Relaxed surfaces of Sc3Ga5O12 (Ia-3d)

Miller indices refer to the conventional cell with roughly a = 12.1 Å. A slab's termination, or an adsorbate's site, needn't be the most stable one. Unless it was free, the lattice is the bulk crystal's, which may come from another functional.

A (110) slab (20 Ga, 48 O and 12 Sc atoms), relaxed in RPBE with the first 32 atoms held:
80
Lattice="10.5692 0 0 -3.5231 9.9648 0 0 0 23.5297" pbc="T T F"
O 9.245 0.062 10.249
O 3.086 9.902 10.249
O -0.936 3.524 10.647
O 2.697 6.441 10.647
Sc 7.927 1.868 10.686
Ga 0.881 3.114 10.686
Ga 0.881 6.851 10.686
Sc 4.404 8.096 10.686
O 3.96 1.282 10.953
O -2.198 8.683 10.953
O 1.325 1.344 11.061
O 0.437 8.621 11.061
O 7.158 3.868 11.459
O 5.173 6.097 11.459
Ga 0 0 11.765
Ga 5.285 0 11.765
Ga -1.762 4.982 11.765
Ga 3.523 4.982 11.765
O 1.873 3.868 12.07
O -0.112 6.097 12.07
O 6.609 1.344 12.469
O 5.722 8.621 12.469
O 9.245 1.282 12.577
O 3.086 8.683 12.577
Sc 2.642 1.868 12.844
Ga 6.165 3.114 12.844
Ga 6.165 6.851 12.844
Sc -0.881 8.096 12.844
O 4.349 3.524 12.882
O 7.982 6.441 12.882
O 3.96 0.062 13.281
O -2.198 9.902 13.281
O 0.121 0.829 7.234
O 3.456 6.298 7.397
O 4.332 9.498 7.61
Ga 4.536 7.667 7.663
Ga 1.404 1.794 7.98
O 7.288 4.709 8.086
O 3.124 1.38 8.235
O -1.717 8.35 8.215
O 1.282 9.042 8.154
Ga 9.277 0.635 8.393
Ga 6.105 0.28 8.462
O 8.617 2.327 8.727
Sc -1.476 4.397 8.732
O 5.933 2.123 8.785
O 1.231 3.472 8.761
Sc 2.365 5.339 8.758
O 0.461 5.92 9.104
O 5.768 7.275 9.071
Sc -0.357 9.399 9.17
Ga 4.241 2.354 9.482
Ga 7.851 7.629 9.517
Sc 6.18 5.046 9.601
O 4.026 4.229 9.766
O 8.159 5.84 10.111
O 2.874 5.84 13.419
O -1.259 4.229 13.764
Sc 0.895 5.046 13.929
Ga 9.525 2.354 14.048
Ga 2.566 7.629 14.013
O 5.746 5.92 14.426
Sc 4.927 9.399 14.36
O 0.484 7.275 14.459
O 0.648 2.123 14.744
O 3.332 2.327 14.803
O 6.515 3.472 14.769
Sc 3.809 4.397 14.798
Sc 7.65 5.339 14.772
Ga 0.821 0.28 15.067
Ga 3.993 0.635 15.136
O 8.409 1.38 15.295
O 3.567 8.35 15.314
O 2.003 4.709 15.444
O 6.567 9.042 15.375
Ga 6.689 1.794 15.55
Ga -0.749 7.667 15.867
O -0.953 9.498 15.92
O -1.828 6.298 16.133
O 5.406 0.829 16.296

A (110) slab (20 Ga, 48 O and 12 Sc atoms), relaxed in r2SCAN with the first 32 atoms held:
80
Lattice="10.3488 0 0 -3.4496 9.7569 0 0 0 23.3497" pbc="T T F"
O 6.43 3.644 10.187
O 5.644 6.113 10.187
Ga 4.312 0.61 10.619
O 3.351 2.162 10.596
Sc 4.312 4.269 10.619
Sc 7.762 5.488 10.619
O -1.626 7.595 10.596
Ga -2.587 9.147 10.619
O 8.525 1.644 10.895
O 3.548 8.113 10.895
O 6.096 0.785 10.967
O 5.978 8.972 10.967
O 2.194 4.33 11.376
O -0.47 5.427 11.376
Ga 1.725 2.439 11.675
Ga 6.899 2.439 11.675
Ga 0 7.318 11.675
Ga 5.174 7.318 11.675
O 1.255 0.548 11.974
O 0.47 9.208 11.974
O 7.703 4.094 12.383
O 4.371 5.663 12.383
O 5.273 3.235 12.454
O 6.801 6.522 12.454
Sc 9.486 0.61 12.731
Ga -0.862 4.269 12.731
Ga 2.587 5.488 12.731
Sc 2.587 9.147 12.731
O 0.099 2.717 12.754
O 1.626 7.04 12.754
O 7.369 1.235 13.163
O 4.705 8.522 13.163
O 6.19 2.051 7.224
O -1.237 6.919 7.406
O 6.432 5.096 7.635
Ga 8.202 5.467 7.663
Ga 5.698 0.558 7.956
O 1.465 3.877 8.034
O 8.903 1.315 8.21
O 5.794 8.044 8.159
O 3.14 8.825 8.229
Ga 5.907 3.409 8.374
Ga 5.14 6.428 8.444
O 4.081 0.204 8.731
Sc 2.357 2.288 8.689
O 4.125 3.451 8.68
Sc -0.711 8.268 8.725
O 3.372 5.956 8.877
O -1.378 4.462 9.034
O 1.57 0.113 9.071
Sc 4.941 9.475 9.194
Ga 9.317 2.485 9.468
Sc 0.876 4.842 9.546
Ga 2.632 7.507 9.466
O 0.833 7.135 9.742
O 0.723 2.737 10.06
O -1.002 7.616 13.289
O 2.558 2.256 13.608
Sc -0.848 9.72 13.804
Ga 4.356 2.629 13.884
Ga 7.592 7.364 13.882
Sc 6.665 4.596 14.156
O -0.155 4.991 14.279
O -3.102 9.341 14.316
O 5.097 1.078 14.472
Sc 1.014 3.39 14.625
O 2.356 5.083 14.619
Sc 0.632 7.166 14.661
O 2.4 8.33 14.67
Ga 6.865 1.55 14.906
Ga 4.182 8.288 14.976
O 4.865 3.947 15.121
O 7.179 6.194 15.14
O 7.519 3.166 15.19
O -0.26 8.756 15.316
Ga 3.973 5.436 15.393
O 8.157 0.218 15.715
Ga 9.927 0.589 15.687
O 0.488 2.041 15.944
O 4.466 6.93 16.126
